Relaxed surfaces of FePO4 (Pbca)

Miller indices refer to the conventional cell with roughly a = 8.7 Å, b = 9.2 Å, c = 9.5 Å. A slab's termination, or an adsorbate's site, needn't be the most stable one. Unless it was free, the lattice is the bulk crystal's, which may come from another functional.

A (100) slab (16 Fe, 64 O and 16 P atoms), relaxed in r2SCAN+U:
96
Lattice="9.284 0 0 0 9.4159 0 0 0 31.8926" pbc="T T F"
O 5.214 3.312 7.921
O 8.712 8.02 7.921
O 2.921 4.191 8.73
O 1.721 8.899 8.73
O 3.377 1.758 8.754
O 1.265 6.466 8.754
P 4.018 3.13 8.888
P 0.624 7.838 8.888
O 7.627 1.054 9.336
O 6.299 5.762 9.336
Fe 6.359 3.887 9.368
Fe 7.567 8.595 9.368
Fe 2.127 0.909 9.864
Fe 2.515 5.617 9.864
O 0.563 1.849 10.288
O 7.837 3.3 10.341
O 4.73 3.355 10.262
O 4.079 6.557 10.288
O 6.09 8.008 10.341
O 9.196 8.063 10.262
P 8.33 1.847 10.465
P 5.596 6.555 10.465
O 3.075 0.693 11.455
O 1.567 5.401 11.455
O 7.949 1.216 11.807
O 5.977 5.923 11.807
P 3.522 1.442 12.716
O 5.035 1.681 12.679
P 1.12 6.15 12.716
O 8.891 6.389 12.679
O 2.797 2.789 12.836
O 1.845 7.497 12.836
Fe 6.648 0.874 13.129
Fe 7.278 5.581 13.129
O 7.693 3.827 13.61
O 6.233 8.535 13.61
O 3.165 0.599 13.953
O 1.477 5.307 13.953
Fe 1.961 3.55 14.337
Fe 2.681 8.258 14.337
O 7.385 1.604 14.685
O 0.357 2.673 14.722
O 6.541 6.312 14.685
O 4.285 7.381 14.722
P 8.134 2.94 14.792
P 5.792 7.648 14.792
O 3.155 3.608 15.767
O 1.487 8.316 15.767
O 7.797 3.608 16.125
O 6.129 8.316 16.125
P 3.492 2.94 17.101
P 1.15 7.648 17.101
O 2.743 1.604 17.208
O 4.999 2.673 17.171
O 1.899 6.312 17.208
O 8.927 7.381 17.171
Fe 6.603 3.55 17.555
Fe 7.323 8.258 17.555
O 7.807 0.599 17.94
O 6.119 5.307 17.94
O 3.051 3.827 18.283
O 1.591 8.535 18.283
Fe 2.006 0.874 18.764
Fe 2.636 5.581 18.764
O 7.439 2.789 19.057
O 6.487 7.497 19.057
P 8.164 1.442 19.177
O 0.393 1.681 19.213
P 5.762 6.15 19.177
O 4.249 6.389 19.213
O 3.307 1.216 20.086
O 1.335 5.923 20.086
O 7.717 0.693 20.437
O 6.209 5.401 20.437
P 3.688 1.847 21.427
P 0.954 6.555 21.427
O 5.205 1.849 21.605
O 3.195 3.3 21.552
O 0.088 3.355 21.631
O 8.721 6.557 21.605
O 1.448 8.008 21.552
O 4.554 8.063 21.631
Fe 6.769 0.909 22.028
Fe 7.157 5.617 22.028
Fe 1.717 3.887 22.524
Fe 2.925 8.595 22.524
O 2.985 1.054 22.557
O 1.657 5.762 22.557
P 8.66 3.13 23.004
P 5.266 7.838 23.004
O 8.019 1.758 23.139
O 5.907 6.466 23.139
O 7.563 4.191 23.163
O 6.363 8.899 23.163
O 0.572 3.312 23.972
O 4.07 8.02 23.972

A (001) slab (16 Fe, 64 O and 16 P atoms), relaxed in r2SCAN+U:
96
Lattice="8.7237 0 0 0 9.284 0 0 0 31.3926" pbc="T T F"
O 2.134 3.041 7.107
O 2.227 7.683 7.107
O 4.66 2.893 7.843
O 8.426 7.535 7.843
O 7.943 2.663 7.997
O 5.143 7.305 7.997
P 3.263 3.433 8.076
P 1.099 8.075 8.076
O 1.118 0.294 8.329
O 3.244 4.936 8.329
Fe 1.033 2.124 8.394
Fe 3.329 6.766 8.394
O 5.457 0.301 9.028
O 7.629 4.943 9.028
P 7.608 3.447 9.271
P 5.478 8.089 9.271
O 2.83 2.65 9.387
O 1.532 7.292 9.387
Fe 4.829 1.964 9.627
Fe 8.257 6.606 9.627
O 6.369 3.013 10.028
O 6.717 7.655 10.028
O 0.166 3.04 10.132
O 4.196 7.682 10.132
O 4.354 1.474 11.42
O 0.008 6.116 11.42
O 1.87 1.387 11.904
O 2.491 6.029 11.904
Fe 0.537 2.67 11.973
Fe 3.825 7.312 11.973
P 3.285 1.116 12.444
P 1.077 5.758 12.444
O 7.756 1.894 12.754
O 0.987 4.263 12.801
O 5.33 6.536 12.754
O 3.374 8.905 12.801
O 3.467 1.93 13.733
O 0.895 6.572 13.733
O 5.434 4.258 13.776
O 7.652 8.9 13.776
P 7.613 1.117 14.071
P 5.472 5.759 14.071
Fe 4.893 2.701 14.649
Fe 8.192 7.343 14.649
O 6.281 1.464 14.737
O 6.804 6.106 14.737
O 0.058 1.5 14.994
O 4.304 6.142 14.994
O 4.42 3.147 16.396
O 8.666 7.789 16.396
Fe 0.532 1.947 16.742
O 1.92 3.183 16.653
Fe 3.83 6.589 16.742
O 2.442 7.825 16.653
P 3.252 3.529 17.32
P 1.11 8.171 17.32
O 1.071 0.389 17.614
O 3.291 5.031 17.614
O 7.83 2.718 17.658
O 5.255 7.36 17.658
O 5.348 0.383 18.594
O 3.394 2.753 18.636
O 7.738 5.025 18.594
O 0.968 7.395 18.636
P 7.647 3.53 18.949
P 5.438 8.172 18.949
Fe 4.897 1.977 19.42
Fe 8.188 6.619 19.42
O 6.232 3.259 19.487
O 6.853 7.901 19.487
O 8.715 3.17 19.973
O 4.371 7.812 19.973
O 4.527 1.609 21.262
O 8.559 6.251 21.262
O 2.006 1.634 21.367
O 2.356 6.276 21.367
Fe 0.465 2.683 21.767
Fe 3.896 7.325 21.767
O 7.191 1.999 22.009
O 5.895 6.641 22.009
P 3.246 1.201 22.123
P 1.116 5.843 22.123
O 1.094 4.346 22.365
O 3.268 8.988 22.365
Fe 5.394 2.524 23.001
Fe 7.691 7.166 23.001
O 5.48 4.354 23.066
O 7.606 8.996 23.066
P 7.624 1.215 23.32
P 5.462 5.858 23.32
O 3.581 1.984 23.398
O 0.781 6.626 23.398
O 0.297 1.756 23.552
O 4.065 6.398 23.552
O 6.495 1.606 24.289
O 6.59 6.248 24.289

A (102) slab (24 Fe, 96 O and 24 P atoms), relaxed in r2SCAN+U with the first 52 atoms held:
144
Lattice="9.284 0 0 0 19.8259 0 0 0 26.8755" pbc="T T F"
O 7.47 0.648 11.213
O 6.456 10.561 11.213
O 2.828 2.854 11.519
O 1.814 12.767 11.519
O 6.107 7.238 11.977
O 7.819 17.151 11.977
O 0.43 1.053 12.235
O 4.212 10.966 12.235
O 1.814 8.303 12.432
O 2.828 18.216 12.432
P 8.202 1.171 12.457
Fe 2.668 6.633 12.492
P 5.724 11.084 12.457
Fe 1.974 16.546 12.492
O 7.819 2.649 12.659
O 6.107 12.562 12.659
Fe 1.974 1.887 12.882
Fe 2.668 11.8 12.882
O 1.473 5.385 13.186
O 3.169 15.298 13.186
O 6.115 5.116 13.331
P 5.724 6.596 13.324
O 8.854 8.936 13.331
O 7.811 15.029 13.331
P 8.202 16.508 13.324
O 5.072 18.849 13.331
O 3.169 0.622 13.545
O 4.212 6.716 13.545
O 1.473 10.535 13.545
O 0.43 16.629 13.545
P 1.082 9.056 13.551
P 3.56 18.969 13.551
O 7.811 0.354 13.69
O 6.115 10.267 13.69
Fe 7.31 3.852 13.994
Fe 6.616 13.765 13.994
O 1.465 3.089 14.216
O 3.177 13.002 14.216
P 1.082 4.568 14.419
O 6.456 7.348 14.444
Fe 7.31 9.018 14.383
P 3.56 14.481 14.419
O 7.47 17.261 14.444
Fe 6.616 18.931 14.383
O 8.854 4.686 14.64
O 5.072 14.599 14.64
O 1.465 8.414 14.898
O 3.177 18.327 14.898
O 6.456 2.884 15.356
O 7.47 12.797 15.356
O 1.814 5.09 15.662
O 2.828 15.003 15.662
O 0.375 8.796 8.052
O 4.267 18.709 8.052
O 9.127 4.778 8.324
O 2.52 6.277 8.328
O 4.799 14.691 8.324
O 2.122 16.19 8.328
O 6.338 0.259 8.582
O 7.588 10.172 8.582
O 7.519 7.709 8.993
P 8.417 8.937 8.964
O 6.408 17.622 8.993
P 5.509 18.85 8.964
O 2.975 3.523 9.098
O 1.667 13.436 9.098
Fe 1.603 4.794 9.153
Fe 3.039 14.706 9.153
O 7.859 2.83 9.304
O 4.876 6.553 9.251
O 6.067 12.743 9.304
O 9.05 16.466 9.251
P 3.401 6.842 9.436
P 1.242 16.755 9.436
Fe 1.561 9.274 9.51
Fe 3.081 19.187 9.51
P 8.451 4.209 9.597
O 3.174 8.34 9.647
P 5.475 14.122 9.597
O 1.468 18.253 9.647
O 2.724 1.149 9.711
O 1.918 11.062 9.711
Fe 6.578 1.609 9.858
Fe 7.348 11.522 9.858
P 3.38 2.474 10.136
P 1.262 12.387 10.136
O 4.904 2.378 10.208
O 7.325 5.073 10.182
Fe 6.491 6.72 10.188
O 9.022 12.291 10.208
O 6.601 14.986 10.182
Fe 7.435 16.633 10.188
O 9.107 9.137 10.353
O 4.819 19.05 10.353
O 0.377 4.18 10.564
O 4.265 14.093 10.564
O 2.869 6.07 10.704
O 1.773 15.983 10.704
O 7.509 9.577 16.173
O 6.417 19.49 16.173
O 8.908 1.555 16.312
O 5.019 11.468 16.312
O 4.465 6.513 16.529
O 0.177 16.426 16.529
O 1.959 0.661 16.695
P 5.904 3.263 16.74
O 4.379 3.359 16.667
Fe 1.848 8.928 16.689
O 2.683 10.574 16.695
P 8.022 13.176 16.74
O 0.263 13.272 16.667
Fe 2.794 18.841 16.689
Fe 2.706 4.128 17.017
Fe 1.936 14.041 17.017
O 6.559 4.587 17.168
O 7.813 7.309 17.234
O 7.367 14.5 17.168
O 6.113 17.222 17.234
P 0.833 1.527 17.28
P 3.809 11.44 17.28
Fe 6.202 6.374 17.377
P 8.041 8.807 17.442
Fe 7.724 16.287 17.377
P 5.885 18.72 17.442
O 1.425 2.906 17.57
O 0.233 9.096 17.625
O 3.217 12.819 17.57
O 4.409 19.009 17.625
Fe 7.681 0.943 17.723
Fe 6.245 10.856 17.723
O 6.308 2.213 17.777
O 7.618 12.126 17.777
P 3.772 6.711 17.917
O 2.874 7.94 17.887
P 0.87 16.624 17.917
O 1.769 17.853 17.887
O 2.943 5.476 18.295
O 1.699 15.389 18.295
O 0.156 0.96 18.552
O 7.161 9.374 18.55
O 4.486 10.873 18.552
O 6.765 19.287 18.55
O 5.012 6.851 18.832
O 8.914 16.764 18.832
